Relaxed structures: P-3m1 MgO2H2(0001) on Pbam Bi2Al4O9(100)

11 cells of MgO2H2(0001) on 2 of Bi2Al4O9(100), with [5-4-10] along [010]; the film is strained by +2.6% and −3.3% in the plane and +0.6% along its normal. The learned potential PET-MAD placed the film on the substrate, for up to three pairs of terminations. DFT then relaxed up to 6 Å on each side of the interface, with the rest of the substrate held and the rest of the film rigid, and the same atoms of each slab alone.

The interface (40 Al, 20 Bi, 88 H, 44 Mg and 178 O atoms), relaxed in r2SCAN+rVV10:
370
Lattice="0 8.1016 0 -11.3532 0 0 0 0 53.76" pbc="T T F"
Bi -11.352 1.064 7.14
Bi -5.675 1.064 7.14
O -5.676 7.503 8.353
O 0.001 7.503 8.353
O -9.983 1.789 8.464
O -7.049 1.779 8.468
O -4.306 1.789 8.464
O -1.372 1.779 8.468
O -8.516 7.452 8.554
O -2.84 7.452 8.554
Al -8.516 2.262 9.237
Al -2.839 2.262 9.237
Al -9.917 7.83 9.518
Al -7.113 7.832 9.514
Al -4.24 7.83 9.518
Al -1.436 7.832 9.514
O -8.516 3.84 9.858
O -2.839 3.84 9.858
O -5.678 0.478 10.591
O -0.001 0.478 10.591
O -8.52 0.953 10.558
O -2.843 0.953 10.558
O -9.905 6.399 10.659
O -7.126 6.402 10.66
O -4.228 6.399 10.659
O -1.449 6.402 10.66
Al -8.514 5.299 10.783
Al -2.838 5.299 10.783
Bi -5.677 2.693 10.909
Bi 0 2.693 10.909
Bi -5.677 6.749 12.184
Bi -0.001 6.749 12.184
Al -8.516 1.318 12.329
Al -2.839 1.318 12.329
O -5.676 4.592 12.372
O 0 4.592 12.372
O -9.947 2.356 12.508
O -7.085 2.356 12.505
O -4.27 2.356 12.508
O -1.408 2.356 12.505
O -8.515 4.758 12.452
O -2.839 4.758 12.452
O -8.515 0 13.473
O -2.838 0 13.473
Al -9.876 4.051 13.473
Al -7.154 4.051 13.473
Al -4.199 4.051 13.473
Al -1.477 4.051 13.473
O -9.932 5.721 14.446
O -7.098 5.721 14.446
O -4.256 5.721 14.446
O -1.421 5.721 14.446
O -8.515 3.345 14.53
O -2.838 3.345 14.53
O -5.677 3.496 14.574
O 0 3.496 14.574
Al -8.515 6.788 14.617
Al -2.838 6.788 14.617
Bi -5.677 1.337 14.757
Bi 0 1.337 14.757
Bi -5.677 5.388 16.036
Bi 0 5.388 16.036
Al -8.515 2.737 16.176
Al -2.838 2.737 16.176
O -5.677 7.547 16.219
O 0 7.547 16.219
O -9.932 1.67 16.347
O -7.098 1.67 16.347
O -4.256 1.67 16.347
O -1.421 1.67 16.347
O -8.515 7.396 16.263
O -2.838 7.396 16.263
Al -9.876 0 17.32
Al -7.154 0 17.32
Al -4.199 0 17.32
Al -1.477 0 17.32
O -8.515 4.051 17.32
O -2.838 4.051 17.32
O -9.932 6.432 18.294
O -7.098 6.432 18.294
O -4.256 6.432 18.294
O -1.421 6.432 18.294
O -5.677 0.554 18.422
O 0 0.554 18.422
O -8.515 0.706 18.378
O -2.838 0.706 18.378
Al -8.515 5.364 18.465
Al -2.838 5.364 18.465
Bi -5.677 2.713 18.605
Bi 0 2.713 18.605
Bi -5.677 6.764 19.884
Bi 0 6.764 19.884
Al -8.515 1.313 20.023
Al -2.838 1.313 20.023
O -5.677 4.605 20.066
O 0 4.605 20.066
O -8.515 4.757 20.11
O -2.838 4.757 20.11
O -9.932 2.381 20.194
O -7.098 2.381 20.194
O -4.256 2.381 20.194
O -1.421 2.381 20.194
O -8.515 0 21.168
O -2.838 0 21.168
Al -9.876 4.051 21.168
Al -7.154 4.051 21.168
Al -4.199 4.051 21.168
Al -1.477 4.051 21.168
O -9.961 5.735 22.099
O -4.28 5.742 22.087
O -8.511 3.332 22.166
O -2.83 3.346 22.191
O -7.091 5.754 22.169
O -1.42 5.767 22.167
O -5.687 3.51 22.284
O -0.013 3.515 22.286
Al -8.544 6.775 22.307
Al -2.873 6.784 22.332
Bi -5.626 1.344 22.47
Bi -11.335 1.357 22.486
Bi -5.663 5.402 23.734
Bi -0.009 5.423 23.737
Al -8.409 2.792 23.817
Al -2.747 2.823 23.86
O -7.106 1.604 23.983
O -1.422 1.647 24.027
O -9.858 1.785 24.003
O -4.186 1.788 24.011
O -11.294 7.647 24.05
O -5.593 7.642 24.021
O -8.659 7.124 24.09
O -2.981 7.117 24.131
O -8.164 4.24 24.707
O -2.579 4.277 24.773
Al -9.815 0.353 25.076
Al -4.138 0.357 25.094
Al -6.996 0.183 25.176
Al -1.309 0.223 25.245
Al -8.46 5.783 25.359
Al -2.793 5.826 25.462
O -6.928 6.411 25.886
O -1.262 6.462 26.009
O -8.433 0.559 26.138
O -2.766 0.629 26.148
O -5.531 0.541 26.305
O -11.168 0.564 26.32
O -9.798 5.801 26.431
O -4.099 5.933 26.588
Bi -11.17 6.893 27.497
Bi -5.658 6.906 27.491
H -3.373 1.308 28.747
H -0.249 2.088 28.719
H -8.577 2.727 28.74
H -2.473 4.235 28.724
H -9.212 0.186 28.782
H -6.63 1.012 28.794
H -5.321 3.552 28.755
H -10.35 4.682 28.781
H -7.824 5.684 28.752
H -1.853 7.718 28.948
H -3.719 6.226 29.028
O -10.573 5.055 29.64
O -6.483 0.681 29.686
O -3.37 1.351 29.711
O -0.274 2.143 29.679
O -8.55 2.84 29.694
O -5.415 3.615 29.708
O -2.39 4.354 29.674
O -7.529 5.794 29.66
O -1.397 7.351 29.714
O -9.541 8.036 29.654
O -4.269 6.539 29.758
Mg -1.006 5.533 30.643
Mg -11.294 0.439 30.717
Mg -5.09 1.87 30.719
Mg -2.014 2.596 30.674
Mg -7.171 4.055 30.678
Mg -9.216 6.284 30.726
Mg -6.138 7.022 30.705
Mg -8.195 1.145 30.8
Mg -10.266 3.328 30.752
Mg -4.067 4.783 30.823
Mg -3.039 7.784 30.908
O -0.646 3.826 31.746
O -10.971 6.759 31.664
O -4.808 0.126 31.794
O -1.647 0.905 31.835
O -9.93 1.601 31.809
O -6.819 2.357 31.8
O -3.721 3.052 31.809
O -8.888 4.545 31.777
O -5.819 5.297 31.758
O -7.846 7.488 31.776
O -2.663 6.003 31.851
H -11.033 6.767 32.624
H -4.945 0.11 32.746
H -6.77 2.534 32.743
H -0.703 3.959 32.696
H -8.851 4.5 32.736
H -5.847 5.408 32.712
H -7.763 7.479 32.734
H -1.583 1.094 32.776
H -9.962 1.561 32.769
H -3.689 2.924 32.761
H -2.486 5.948 32.795
H -6.567 0.756 33.38
H -3.411 1.211 33.385
H -0.256 2.215 33.376
H -8.566 2.754 33.375
H -5.378 3.631 33.373
H -2.453 4.22 33.381
H -10.577 5.023 33.371
H -7.571 5.73 33.375
H -4.306 6.475 33.378
H -1.372 7.379 33.377
H -9.558 7.919 33.374
O -6.48 0.642 34.331
O -3.384 1.379 34.331
O -0.288 2.115 34.331
O -8.544 2.852 34.331
O -5.448 3.588 34.331
O -2.352 4.325 34.331
O -10.609 5.061 34.331
O -7.512 5.798 34.331
O -4.416 6.534 34.331
O -1.32 7.271 34.331
O -9.577 8.007 34.331
Mg -11.301 0.38 35.373
Mg -8.205 1.117 35.373
Mg -5.109 1.853 35.373
Mg -2.012 2.59 35.373
Mg -10.269 3.326 35.373
Mg -7.173 4.062 35.373
Mg -4.077 4.799 35.373
Mg -0.98 5.536 35.373
Mg -9.237 6.272 35.373
Mg -6.141 7.009 35.373
Mg -3.044 7.745 35.373
O -4.769 0.118 36.416
O -1.673 0.855 36.416
O -9.93 1.591 36.416
O -6.834 2.328 36.416
O -3.737 3.064 36.416
O -0.641 3.801 36.416
O -8.898 4.537 36.416
O -5.802 5.274 36.416
O -2.705 6.01 36.416
O -10.962 6.747 36.416
O -7.866 7.483 36.416
H -4.76 0.144 37.38
H -1.664 0.88 37.38
H -9.921 1.617 37.38
H -6.824 2.353 37.38
H -3.728 3.09 37.38
H -0.632 3.826 37.38
H -8.889 4.563 37.38
H -5.792 5.3 37.38
H -2.696 6.036 37.38
H -10.953 6.772 37.38
H -7.856 7.509 37.38
H -6.489 0.615 37.968
H -3.393 1.352 37.968
H -0.296 2.088 37.968
H -8.553 2.825 37.968
H -5.457 3.561 37.968
H -2.36 4.298 37.968
H -10.617 5.034 37.968
H -7.521 5.771 37.968
H -4.425 6.507 37.968
H -1.328 7.244 37.968
H -9.585 7.98 37.968
O -6.48 0.642 38.932
O -3.384 1.379 38.932
O -0.288 2.115 38.932
O -8.544 2.852 38.932
O -5.448 3.588 38.932
O -2.352 4.325 38.932
O -10.609 5.061 38.932
O -7.512 5.798 38.932
O -4.416 6.534 38.932
O -1.32 7.271 38.932
O -9.577 8.007 38.932
Mg -11.301 0.38 39.974
Mg -8.205 1.117 39.974
Mg -5.109 1.853 39.974
Mg -2.012 2.59 39.974
Mg -10.269 3.326 39.974
Mg -7.173 4.062 39.974
Mg -4.077 4.799 39.974
Mg -0.98 5.536 39.974
Mg -9.237 6.272 39.974
Mg -6.141 7.009 39.974
Mg -3.044 7.745 39.974
O -4.769 0.118 41.017
O -1.673 0.855 41.017
O -9.93 1.591 41.017
O -6.834 2.328 41.017
O -3.737 3.064 41.017
O -0.641 3.801 41.017
O -8.898 4.537 41.017
O -5.802 5.274 41.017
O -2.705 6.01 41.017
O -10.962 6.747 41.017
O -7.866 7.483 41.017
H -4.76 0.144 41.981
H -1.664 0.88 41.981
H -9.921 1.617 41.981
H -6.824 2.353 41.981
H -3.728 3.09 41.981
H -0.632 3.826 41.981
H -8.889 4.563 41.981
H -5.792 5.3 41.981
H -2.696 6.036 41.981
H -10.953 6.772 41.981
H -7.856 7.509 41.981
H -6.499 0.603 42.613
H -3.402 1.339 42.613
H -0.306 2.075 42.613
H -8.563 2.812 42.613
H -5.466 3.549 42.613
H -2.37 4.285 42.613
H -10.627 5.021 42.613
H -7.531 5.758 42.613
H -4.434 6.495 42.613
H -1.338 7.231 42.613
H -9.595 7.968 42.613
O -6.479 0.634 43.572
O -3.383 1.37 43.572
O -0.287 2.107 43.572
O -8.544 2.843 43.572
O -5.447 3.58 43.572
O -2.351 4.316 43.572
O -10.608 5.053 43.572
O -7.512 5.789 43.572
O -4.415 6.526 43.572
O -1.319 7.262 43.572
O -9.576 7.999 43.572
Mg -11.304 0.37 44.62
Mg -8.208 1.107 44.62
Mg -5.111 1.843 44.62
Mg -2.015 2.58 44.62
Mg -10.272 3.317 44.62
Mg -7.176 4.053 44.62
Mg -4.079 4.79 44.62
Mg -0.983 5.526 44.62
Mg -9.24 6.263 44.62
Mg -6.143 6.999 44.62
Mg -3.047 7.736 44.62
O -4.775 0.102 45.647
O -1.679 0.839 45.647
O -9.936 1.575 45.647
O -6.839 2.312 45.647
O -3.743 3.048 45.647
O -0.647 3.785 45.647
O -8.904 4.521 45.647
O -5.807 5.258 45.647
O -2.711 5.994 45.647
O -10.968 6.731 45.647
O -7.872 7.467 45.647
H -4.759 0.136 46.602
H -1.663 0.873 46.602
H -9.92 1.609 46.602
H -6.823 2.345 46.602
H -3.727 3.082 46.602
H -0.631 3.818 46.602
H -8.887 4.555 46.602
H -5.791 5.292 46.602
H -2.695 6.028 46.602
H -10.952 6.765 46.602
H -7.855 7.501 46.602

The strained slab of P-3m1 MgO2H2(0001) alone (88 H, 44 Mg and 88 O atoms), relaxed in r2SCAN+rVV10:
220
Lattice="0 8.1016 0 -11.3532 0 0 0 0 32" pbc="T T F"
H -6.474 0.621 7.07
H -3.378 1.358 7.07
H -0.281 2.094 7.07
H -8.538 2.831 7.07
H -5.442 3.567 7.07
H -2.345 4.304 7.07
H -10.602 5.04 7.07
H -7.506 5.777 7.07
H -4.41 6.513 7.07
H -1.313 7.25 7.07
H -9.57 7.986 7.07
O -6.465 0.669 8.024
O -3.369 1.406 8.024
O -0.273 2.142 8.024
O -8.53 2.879 8.024
O -5.433 3.615 8.024
O -2.337 4.352 8.024
O -10.594 5.088 8.024
O -7.497 5.825 8.024
O -4.401 6.561 8.024
O -1.305 7.298 8.024
O -9.562 8.034 8.024
Mg -11.289 0.402 9.059
Mg -8.192 1.139 9.059
Mg -5.096 1.875 9.059
Mg -2 2.612 9.059
Mg -10.257 3.348 9.059
Mg -7.16 4.085 9.059
Mg -4.064 4.821 9.059
Mg -0.968 5.558 9.059
Mg -9.225 6.294 9.059
Mg -6.128 7.031 9.059
Mg -3.032 7.767 9.059
O -4.757 0.14 10.104
O -1.66 0.876 10.104
O -9.917 1.613 10.104
O -6.821 2.349 10.104
O -3.725 3.086 10.104
O -0.628 3.822 10.104
O -8.885 4.559 10.104
O -5.789 5.295 10.104
O -2.692 6.032 10.104
O -10.949 6.768 10.104
O -7.853 7.505 10.104
H -4.746 0.168 11.064
H -1.65 0.905 11.064
H -9.907 1.641 11.064
H -6.811 2.378 11.064
H -3.714 3.114 11.064
H -0.618 3.851 11.064
H -8.875 4.587 11.064
H -5.778 5.324 11.064
H -2.682 6.06 11.064
H -10.939 6.797 11.064
H -7.843 7.533 11.064
H -6.48 0.625 11.695
H -3.384 1.362 11.695
H -0.288 2.098 11.695
H -8.545 2.835 11.695
H -5.448 3.571 11.695
H -2.352 4.308 11.695
H -10.609 5.044 11.695
H -7.512 5.781 11.695
H -4.416 6.517 11.695
H -1.32 7.254 11.695
H -9.577 7.99 11.695
O -6.47 0.653 12.655
O -3.373 1.389 12.655
O -0.277 2.126 12.655
O -8.534 2.862 12.655
O -5.438 3.599 12.655
O -2.341 4.335 12.655
O -10.598 5.072 12.655
O -7.502 5.808 12.655
O -4.405 6.545 12.655
O -1.309 7.281 12.655
O -9.566 8.018 12.655
Mg -11.291 0.391 13.697
Mg -8.194 1.127 13.697
Mg -5.098 1.864 13.697
Mg -2.002 2.6 13.697
Mg -10.259 3.337 13.697
Mg -7.162 4.073 13.697
Mg -4.066 4.81 13.697
Mg -0.97 5.546 13.697
Mg -9.226 6.283 13.697
Mg -6.13 7.019 13.697
Mg -3.034 7.756 13.697
O -4.759 0.129 14.74
O -1.662 0.866 14.74
O -9.919 1.602 14.74
O -6.823 2.339 14.74
O -3.727 3.075 14.74
O -0.63 3.812 14.74
O -8.887 4.548 14.74
O -5.791 5.285 14.74
O -2.695 6.021 14.74
O -10.951 6.758 14.74
O -7.855 7.494 14.74
H -4.75 0.155 15.704
H -1.653 0.891 15.704
H -9.91 1.628 15.704
H -6.814 2.364 15.704
H -3.717 3.101 15.704
H -0.621 3.837 15.704
H -8.878 4.574 15.704
H -5.782 5.31 15.704
H -2.685 6.047 15.704
H -10.942 6.783 15.704
H -7.846 7.52 15.704
H -6.478 0.626 16.292
H -3.382 1.362 16.292
H -0.285 2.099 16.292
H -8.542 2.835 16.292
H -5.446 3.572 16.292
H -2.35 4.308 16.292
H -10.607 5.045 16.292
H -7.51 5.781 16.292
H -4.414 6.518 16.292
H -1.318 7.254 16.292
H -9.575 7.991 16.292
O -6.47 0.653 17.256
O -3.373 1.389 17.256
O -0.277 2.126 17.256
O -8.534 2.862 17.256
O -5.438 3.599 17.256
O -2.341 4.335 17.256
O -10.598 5.072 17.256
O -7.502 5.808 17.256
O -4.405 6.545 17.256
O -1.309 7.281 17.256
O -9.566 8.018 17.256
Mg -11.291 0.391 18.298
Mg -8.194 1.127 18.298
Mg -5.098 1.864 18.298
Mg -2.002 2.6 18.298
Mg -10.259 3.337 18.298
Mg -7.162 4.073 18.298
Mg -4.066 4.81 18.298
Mg -0.97 5.546 18.298
Mg -9.226 6.283 18.298
Mg -6.13 7.019 18.298
Mg -3.034 7.756 18.298
O -4.759 0.129 19.341
O -1.662 0.866 19.341
O -9.919 1.602 19.341
O -6.823 2.339 19.341
O -3.727 3.075 19.341
O -0.63 3.812 19.341
O -8.887 4.548 19.341
O -5.791 5.285 19.341
O -2.695 6.021 19.341
O -10.951 6.758 19.341
O -7.855 7.494 19.341
H -4.75 0.155 20.305
H -1.653 0.891 20.305
H -9.91 1.628 20.305
H -6.814 2.364 20.305
H -3.717 3.101 20.305
H -0.621 3.837 20.305
H -8.878 4.574 20.305
H -5.782 5.31 20.305
H -2.685 6.047 20.305
H -10.942 6.783 20.305
H -7.846 7.52 20.305
H -6.488 0.613 20.937
H -3.392 1.35 20.937
H -0.295 2.086 20.937
H -8.552 2.823 20.937
H -5.456 3.559 20.937
H -2.36 4.296 20.937
H -10.616 5.032 20.937
H -7.52 5.769 20.937
H -4.424 6.505 20.937
H -1.327 7.242 20.937
H -9.584 7.978 20.937
O -6.469 0.644 21.895
O -3.373 1.381 21.895
O -0.276 2.118 21.895
O -8.533 2.854 21.895
O -5.437 3.59 21.895
O -2.34 4.327 21.895
O -10.597 5.064 21.895
O -7.501 5.8 21.895
O -4.405 6.537 21.895
O -1.308 7.273 21.895
O -9.565 8.009 21.895
Mg -11.293 0.381 22.944
Mg -8.197 1.118 22.944
Mg -5.101 1.854 22.944
Mg -2.004 2.591 22.944
Mg -10.261 3.327 22.944
Mg -7.165 4.064 22.944
Mg -4.069 4.8 22.944
Mg -0.972 5.537 22.944
Mg -9.229 6.273 22.944
Mg -6.133 7.01 22.944
Mg -3.036 7.746 22.944
O -4.764 0.113 23.971
O -1.668 0.849 23.971
O -9.925 1.586 23.971
O -6.829 2.322 23.971
O -3.732 3.059 23.971
O -0.636 3.795 23.971
O -8.893 4.532 23.971
O -5.797 5.268 23.971
O -2.7 6.005 23.971
O -10.957 6.741 23.971
O -7.861 7.478 23.971
H -4.748 0.147 24.926
H -1.652 0.883 24.926
H -9.909 1.62 24.926
H -6.813 2.356 24.926
H -3.716 3.093 24.926
H -0.62 3.829 24.926
H -8.877 4.566 24.926
H -5.78 5.302 24.926
H -2.684 6.039 24.926
H -10.941 6.775 24.926
H -7.845 7.512 24.926
